Relaxed structures from a DFT study of HCO adsorbed on Si-terminated tetragonal WSi2(112)

They can include metastable forms and reference structures, such as a clean host or a free molecule. Learned potentials proposed many of the starting structures, and made any amorphous part.

A slab (CHOSi60W24), relaxed in rev-vdW-DF2 with the first 48 atoms held:
87
Lattice="12.8777 0 0 -3.2607 9.6582 0 0 0 22.5" pbc="T T F"
Si 3.079 3.092 6
Si 9.518 3.092 6
Si -0.154 6.311 6
Si 6.285 6.311 6
Si 3.051 9.531 6
Si 9.49 9.531 6
Si 5.51 2.3 6.67
Si 11.949 2.3 6.67
Si 2.276 5.519 6.67
Si 8.715 5.519 6.67
Si -0.957 8.739 6.67
Si 5.482 8.739 6.67
W 1.479 1.485 7.322
W 7.918 1.485 7.322
W 4.685 4.705 7.322
W 11.124 4.705 7.322
W 1.451 7.924 7.322
W 7.89 7.924 7.322
Si 3.887 0.671 7.973
Si 10.326 0.671 7.973
Si 0.654 3.89 7.973
Si 7.093 3.89 7.973
Si 3.86 7.109 7.973
Si 10.299 7.109 7.973
Si 3.085 3.098 8.643
Si 9.524 3.098 8.643
Si -0.148 6.317 8.643
Si 6.29 6.317 8.643
Si 3.057 9.537 8.643
Si 9.496 9.537 8.643
W 5.493 2.283 9.294
W 11.932 2.283 9.294
W 2.26 5.503 9.294
W 8.699 5.503 9.294
W -0.973 8.722 9.294
W 5.465 8.722 9.294
Si 1.462 1.468 9.946
Si 7.901 1.468 9.946
Si 4.668 4.688 9.946
Si 11.107 4.688 9.946
Si 1.435 7.907 9.946
Si 7.874 7.907 9.946
Si 3.893 0.676 10.616
Si 10.332 0.676 10.616
Si 0.66 3.896 10.616
Si 7.099 3.896 10.616
Si 3.866 7.115 10.616
Si 10.304 7.115 10.616
W 3.074 3.092 11.275
W 9.512 3.092 11.259
W -0.157 6.313 11.295
W 6.281 6.314 11.276
W 3.05 9.523 11.264
W 9.499 9.516 11.311
Si 5.505 2.303 11.875
Si 11.952 2.296 11.888
Si 2.271 5.507 11.884
Si 8.708 5.512 11.873
Si -0.985 8.749 11.934
Si 5.478 8.73 11.884
Si 7.876 1.46 12.746
Si 11.085 4.698 12.714
Si 1.481 7.897 12.652
Si 1.474 1.468 12.8
Si 4.667 4.679 12.756
Si 7.86 7.92 12.754
W 3.943 0.7 13.172
W 10.325 0.712 13.167
W 0.68 3.928 13.179
W 7.117 3.909 13.174
W 3.888 7.143 13.188
W 10.329 7.127 13.219
Si 12.632 0.032 13.918
Si 3.078 3.055 13.889
Si 9.475 3.095 13.863
Si -0.178 6.245 13.915
Si 6.255 6.324 13.892
Si 3.019 9.51 13.883
Si 5.572 2.332 14.384
Si 11.81 2.555 14.415
Si 2.431 5.457 14.391
Si 8.638 5.619 14.359
Si 5.406 8.931 14.404
Si -0.458 8.546 14.456
C -2.74 8.386 15.095
O -1.523 8.733 15.749
H 9.391 8.103 15.853

A slab (CHOSi60W24), relaxed in rev-vdW-DF2 with the first 48 atoms held:
87
Lattice="12.8777 0 0 -3.2607 9.6582 0 0 0 22.5" pbc="T T F"
Si 3.079 3.092 6
Si 9.518 3.092 6
Si -0.154 6.311 6
Si 6.285 6.311 6
Si 3.051 9.531 6
Si 9.49 9.531 6
Si 5.51 2.3 6.67
Si 11.949 2.3 6.67
Si 2.276 5.519 6.67
Si 8.715 5.519 6.67
Si -0.957 8.739 6.67
Si 5.482 8.739 6.67
W 1.479 1.485 7.322
W 7.918 1.485 7.322
W 4.685 4.705 7.322
W 11.124 4.705 7.322
W 1.451 7.924 7.322
W 7.89 7.924 7.322
Si 3.887 0.671 7.973
Si 10.326 0.671 7.973
Si 0.654 3.89 7.973
Si 7.093 3.89 7.973
Si 3.86 7.109 7.973
Si 10.299 7.109 7.973
Si 3.085 3.098 8.643
Si 9.524 3.098 8.643
Si -0.148 6.317 8.643
Si 6.29 6.317 8.643
Si 3.057 9.537 8.643
Si 9.496 9.537 8.643
W 5.493 2.283 9.294
W 11.932 2.283 9.294
W 2.26 5.503 9.294
W 8.699 5.503 9.294
W -0.973 8.722 9.294
W 5.465 8.722 9.294
Si 1.462 1.468 9.946
Si 7.901 1.468 9.946
Si 4.668 4.688 9.946
Si 11.107 4.688 9.946
Si 1.435 7.907 9.946
Si 7.874 7.907 9.946
Si 3.893 0.676 10.616
Si 10.332 0.676 10.616
Si 0.66 3.896 10.616
Si 7.099 3.896 10.616
Si 3.866 7.115 10.616
Si 10.304 7.115 10.616
W 3.084 3.097 11.328
W 9.513 3.084 11.262
W -0.154 6.315 11.274
W 6.28 6.308 11.264
W 3.046 9.525 11.281
W 9.486 9.524 11.266
Si 5.516 2.278 11.884
Si 11.923 2.312 11.874
Si 2.253 5.525 11.896
Si 8.725 5.528 11.871
Si -0.959 8.732 11.877
Si 5.494 8.731 11.874
Si 1.416 1.404 12.627
Si 4.723 4.715 12.608
Si 7.891 1.462 12.788
Si 11.085 4.676 12.804
Si 1.452 7.887 12.755
Si 7.858 7.903 12.799
W 3.928 0.728 13.207
W 10.351 0.7 13.173
W 0.677 3.927 13.185
W 7.137 3.917 13.158
W 3.893 7.128 13.183
W 10.329 7.144 13.178
Si 9.516 3.072 13.878
Si -0.148 6.241 13.9
Si 6.261 6.3 13.888
Si 3.011 9.521 13.917
Si 9.492 9.477 13.901
Si 2.738 2.77 14.03
Si -0.725 2.188 14.359
Si 2.685 5.329 14.438
Si 8.722 5.596 14.36
Si -0.653 8.582 14.36
Si 5.411 8.905 14.355
Si 5.476 2.607 14.473
C 3.397 3.793 15.483
O 4.75 3.522 15.744
H 2.751 3.653 16.369

A slab (CHOSi60W24), relaxed in rev-vdW-DF2 with the first 48 atoms held:
87
Lattice="12.8777 0 0 -3.2607 9.6582 0 0 0 22.5" pbc="T T F"
Si 3.079 3.092 6
Si 9.518 3.092 6
Si -0.154 6.311 6
Si 6.285 6.311 6
Si 3.051 9.531 6
Si 9.49 9.531 6
Si 5.51 2.3 6.67
Si 11.949 2.3 6.67
Si 2.276 5.519 6.67
Si 8.715 5.519 6.67
Si -0.957 8.739 6.67
Si 5.482 8.739 6.67
W 1.479 1.485 7.322
W 7.918 1.485 7.322
W 4.685 4.705 7.322
W 11.124 4.705 7.322
W 1.451 7.924 7.322
W 7.89 7.924 7.322
Si 3.887 0.671 7.973
Si 10.326 0.671 7.973
Si 0.654 3.89 7.973
Si 7.093 3.89 7.973
Si 3.86 7.109 7.973
Si 10.299 7.109 7.973
Si 3.085 3.098 8.643
Si 9.524 3.098 8.643
Si -0.148 6.317 8.643
Si 6.29 6.317 8.643
Si 3.057 9.537 8.643
Si 9.496 9.537 8.643
W 5.493 2.283 9.294
W 11.932 2.283 9.294
W 2.26 5.503 9.294
W 8.699 5.503 9.294
W -0.973 8.722 9.294
W 5.465 8.722 9.294
Si 1.462 1.468 9.946
Si 7.901 1.468 9.946
Si 4.668 4.688 9.946
Si 11.107 4.688 9.946
Si 1.435 7.907 9.946
Si 7.874 7.907 9.946
Si 3.893 0.676 10.616
Si 10.332 0.676 10.616
Si 0.66 3.896 10.616
Si 7.099 3.896 10.616
Si 3.866 7.115 10.616
Si 10.304 7.115 10.616
W 3.079 3.089 11.274
W 9.511 3.091 11.283
W -0.154 6.306 11.27
W 6.276 6.309 11.271
W 3.041 9.525 11.275
W 9.501 9.546 11.349
Si 5.501 2.289 11.887
Si 2.279 5.515 11.878
Si 8.697 5.508 11.879
Si -0.97 8.733 11.886
Si 5.476 8.727 11.875
Si 11.935 2.284 11.952
Si 11.1 4.714 12.607
Si 1.494 1.516 12.657
Si 7.881 1.463 12.735
Si 1.438 7.882 12.725
Si 7.807 7.874 12.742
Si 4.659 4.68 12.75
W 3.905 0.697 13.181
W 10.351 0.689 13.232
W 0.673 3.933 13.172
W 7.126 3.908 13.183
W 3.888 7.135 13.189
W 10.352 7.1 13.177
Si 3.026 3.063 13.892
Si 9.442 3.063 13.901
Si -0.162 6.237 13.892
Si 6.241 6.307 13.908
Si 9.408 9.256 13.932
Si 2.975 9.539 13.892
Si 5.444 2.472 14.409
Si 2.338 5.545 14.383
Si 8.619 5.694 14.384
Si -0.667 8.562 14.371
Si 5.308 8.981 14.361
Si 11.738 2.812 14.522
C 11.582 1.112 15.237
O -0.036 0.41 15.382
H 10.91 0.899 16.075

A slab (CHOSi60W24), relaxed in rev-vdW-DF2 with the first 48 atoms held:
87
Lattice="12.8777 0 0 -3.2607 9.6582 0 0 0 22.5" pbc="T T F"
Si 3.079 3.092 6
Si 9.518 3.092 6
Si -0.154 6.311 6
Si 6.285 6.311 6
Si 3.051 9.531 6
Si 9.49 9.531 6
Si 5.51 2.3 6.67
Si 11.949 2.3 6.67
Si 2.276 5.519 6.67
Si 8.715 5.519 6.67
Si -0.957 8.739 6.67
Si 5.482 8.739 6.67
W 1.479 1.485 7.322
W 7.918 1.485 7.322
W 4.685 4.705 7.322
W 11.124 4.705 7.322
W 1.451 7.924 7.322
W 7.89 7.924 7.322
Si 3.887 0.671 7.973
Si 10.326 0.671 7.973
Si 0.654 3.89 7.973
Si 7.093 3.89 7.973
Si 3.86 7.109 7.973
Si 10.299 7.109 7.973
Si 3.085 3.098 8.643
Si 9.524 3.098 8.643
Si -0.148 6.317 8.643
Si 6.29 6.317 8.643
Si 3.057 9.537 8.643
Si 9.496 9.537 8.643
W 5.493 2.283 9.294
W 11.932 2.283 9.294
W 2.26 5.503 9.294
W 8.699 5.503 9.294
W -0.973 8.722 9.294
W 5.465 8.722 9.294
Si 1.462 1.468 9.946
Si 7.901 1.468 9.946
Si 4.668 4.688 9.946
Si 11.107 4.688 9.946
Si 1.435 7.907 9.946
Si 7.874 7.907 9.946
Si 3.893 0.676 10.616
Si 10.332 0.676 10.616
Si 0.66 3.896 10.616
Si 7.099 3.896 10.616
Si 3.866 7.115 10.616
Si 10.304 7.115 10.616
W 3.076 3.087 11.274
W 9.501 3.091 11.309
W -0.159 6.303 11.274
W 6.289 6.292 11.288
W 3.05 9.536 11.284
W 9.486 9.526 11.276
Si 5.493 2.322 11.842
Si 11.942 2.294 11.893
Si 2.279 5.513 11.884
Si 8.697 5.519 11.896
Si -0.963 8.738 11.87
Si 5.485 8.732 11.89
Si 1.465 1.449 12.749
Si 7.909 1.436 12.743
Si 11.144 4.686 12.708
Si 1.433 7.875 12.741
Si 4.662 4.658 12.789
Si 7.893 7.892 12.753
W 3.899 0.694 13.169
W 10.36 0.702 13.189
W 0.691 3.927 13.184
W 3.898 7.138 13.181
W 10.353 7.164 13.169
W 7.115 3.917 13.297
Si 3.092 3.037 13.896
Si 9.56 3.024 13.925
Si -0.13 6.267 13.896
Si 6.316 6.291 13.89
Si 3.047 9.415 13.888
Si 9.496 9.47 13.896
Si 5.746 2.008 14.31
Si -0.615 2.152 14.403
Si 2.499 5.427 14.4
Si 9.149 5.389 14.389
Si -0.718 8.634 14.366
Si 5.741 8.619 14.412
C 6.917 3.61 15.383
O 6.166 2.624 15.891
H 7.375 4.195 16.204
